Relaxed surfaces of HfFeAl (Amm2)

Miller indices refer to the conventional cell with roughly a = 8.3 Å, b = 5.1 Å, c = 8.8 Å. A slab's termination, or an adsorbate's site, needn't be the most stable one. Unless it was free, the lattice is the bulk crystal's, which may come from another functional.

A (100) slab with H added as an adsorbate (8 Al, 8 Fe, 1 H and 8 Hf atoms, net moment 0.7 μB), relaxed in r2SCAN with the first 18 atoms held:
25
Lattice="5.0861 0 0 -2.5135 4.4217 0 0 0 30.0809" pbc="T T F"
Hf 0.02 2.947 6.466
Al 2.548 1.477 6.613
Hf 5.08 0.004 7.307
Fe -1.228 2.239 8.787
Fe 1.248 2.233 8.799
Fe 0.02 4.383 8.787
Hf 5.049 0.021 10.299
Al 2.573 1.462 10.809
Hf -0.006 2.963 11.347
Al 1.197 0.752 12.976
Fe 3.796 0.751 12.964
Al 2.51 3.01 12.976
Hf -0.016 2.969 14.604
Al 2.569 1.464 15.144
Hf 5.042 0.026 15.66
Fe 1.228 2.245 17.141
Fe -1.224 2.256 17.159
Fe 0.007 4.371 17.159
Hf 5.041 0.032 18.663
Al 2.541 1.488 19.123
Hf -0.001 2.968 19.822
Fe 3.821 0.717 21.111
Al 2.552 2.954 21.345
Al 1.227 0.77 21.364
H 0.214 4.012 21.658

A (100) slab with H added as an adsorbate (8 Al, 8 Fe, 1 H and 8 Hf atoms, net moment 0.4 μB), relaxed in r2SCAN with the first 18 atoms held:
25
Lattice="5.0861 0 0 -2.5135 4.4217 0 0 0 30.0809" pbc="T T F"
Al 1.279 0.733 6.211
Al 2.568 2.947 6.211
Fe 3.845 0.722 6.512
Hf 0.011 2.953 7.763
Al 2.537 1.483 8.458
Hf 5.037 0.029 8.915
Fe 1.228 2.245 10.439
Fe -1.224 2.256 10.422
Fe 0.007 4.371 10.422
Hf 5.042 0.026 11.921
Al 2.569 1.464 12.437
Hf -0.016 2.969 12.976
Al 1.197 0.752 14.604
Fe 3.796 0.751 14.616
Al 2.51 3.01 14.604
Hf -0.006 2.963 16.234
Al 2.573 1.462 16.772
Hf 5.049 0.021 17.282
Fe -1.236 2.237 18.797
Fe 1.235 2.238 18.769
Fe 0.014 4.373 18.783
Hf 2.534 4.412 20.298
Al 2.5 1.452 20.888
Hf 0.042 2.964 21.114
H 1.574 3.898 21.934

A (100) slab (8 Al, 8 Fe and 8 Hf atoms, net moment 1.1 μB), relaxed in r2SCAN with the first 18 atoms held:
24
Lattice="5.0861 0 0 -2.5135 4.4217 0 0 0 30.0809" pbc="T T F"
Al 1.279 0.733 6.211
Al 2.568 2.947 6.211
Fe 3.845 0.722 6.512
Hf 0.011 2.953 7.763
Al 2.537 1.483 8.458
Hf 5.037 0.029 8.915
Fe 1.228 2.245 10.439
Fe -1.224 2.256 10.422
Fe 0.007 4.371 10.422
Hf 5.042 0.026 11.921
Al 2.569 1.464 12.437
Hf -0.016 2.969 12.976
Al 1.197 0.752 14.604
Fe 3.796 0.751 14.616
Al 2.51 3.01 14.604
Hf -0.006 2.963 16.234
Al 2.573 1.462 16.772
Hf 5.049 0.021 17.282
Fe -1.228 2.239 18.793
Fe 1.249 2.234 18.781
Fe 0.02 4.383 18.793
Hf 5.078 0.005 20.274
Al 2.547 1.479 20.969
Hf 0.019 2.95 21.111

A (100) slab with N added as an adsorbate (8 Al, 8 Fe, 8 Hf and 1 N atoms), relaxed in r2SCAN with the first 18 atoms held:
25
Lattice="5.0861 0 0 -2.5135 4.4217 0 0 0 30.0809" pbc="T T F"
Al 1.279 0.733 6.211
Al 2.568 2.947 6.211
Fe 3.845 0.722 6.512
Hf 0.011 2.953 7.763
Al 2.537 1.483 8.458
Hf 5.037 0.029 8.915
Fe 1.228 2.245 10.439
Fe -1.224 2.256 10.422
Fe 0.007 4.371 10.422
Hf 5.042 0.026 11.921
Al 2.569 1.464 12.437
Hf -0.016 2.969 12.976
Al 1.197 0.752 14.604
Fe 3.796 0.751 14.616
Al 2.51 3.01 14.604
Hf -0.006 2.963 16.234
Al 2.573 1.462 16.772
Hf 5.049 0.021 17.282
Fe 1.197 2.242 18.713
Fe -1.249 2.225 18.841
Fe -0.04 4.364 18.786
Hf 2.489 4.4 20.279
Al 2.469 1.451 20.874
Hf -0.042 2.825 21.294
N 0.803 1.074 21.761
